Computed properties of Cs2Cd3N2S (P6/mmm)

This crystal was derived from Cs2Zn3N2S (P6/mmm; itself a randomly generated crystal) by replacing Zn by Cd.

Method
We optimised the atoms and lattice with plane-wave LDA in VASP, keeping the symmetry. We then ran the hybrid HSE06@PBE (GPAW) and mBJ (VASP) on the result. For comparison we relaxed it with the machine-learned potential PET-OMat-S.

Computing times, on virtual CPUs of a shared server
Method | k-points | One run
LDA (VASP) | 8×8×6 | not given
mBJ (VASP) | 8×8×6 | not given
HSE06@PBE (GPAW) | 4×4×4 | 4.8 min on 8 CPUs
PET-OMat-S | n/a | under 1 s on 1 CPU
One run is the wall time to compute the 8-atom cell from scratch, at fixed geometry with those k-points, plus any analysis of its bands, orbitals and charges, which differs between methods.

A machine-learned potential finds that this structure, once disturbed, distorts and gains at least 171 meV per atom. The formation energy's elemental references include the S8 molecule.

Structure
The crystal is hexagonal (P6/mmm). Its primitive cell in JSON:
{"lattice_angstrom": [[6.8007, 0.0, 0.0], [-3.4004, 5.8896, 0.0], [0.0, 0.0, 6.5872]], "species": ["N", "N", "S", "Cd", "Cd", "Cd", "Cs", "Cs"], "fractional": [[0.6667, 0.3333, 0.0], [0.3333, 0.6667, 0.0], [0.0, 0.0, 0.5], [0.5, 0.0, 0.0], [0.5, 0.5, 0.0], [0.0, 0.5, 0.0], [0.6667, 0.3333, 0.5], [0.3333, 0.6667, 0.5]]}

Properties
Property | Method and value
Band gap (eV) | LDA gives 0.03, HSE06@PBE gives 0.88, mBJ gives 0.98
Formation energy (eV/atom) | LDA gives 0.139, PET-OMat-S gives 0.179
Volume per atom (Å³) | LDA gives 32.98, PET-OMat-S gives 38.07

The LDA gap is so narrow that the bands may be crossed or inverted.

Stability
At 0 K, PET-OMat-S finds it unstable, with imaginary vibration at the zone centre (down to 183i cm⁻¹). In LDA it is unstable against its elements.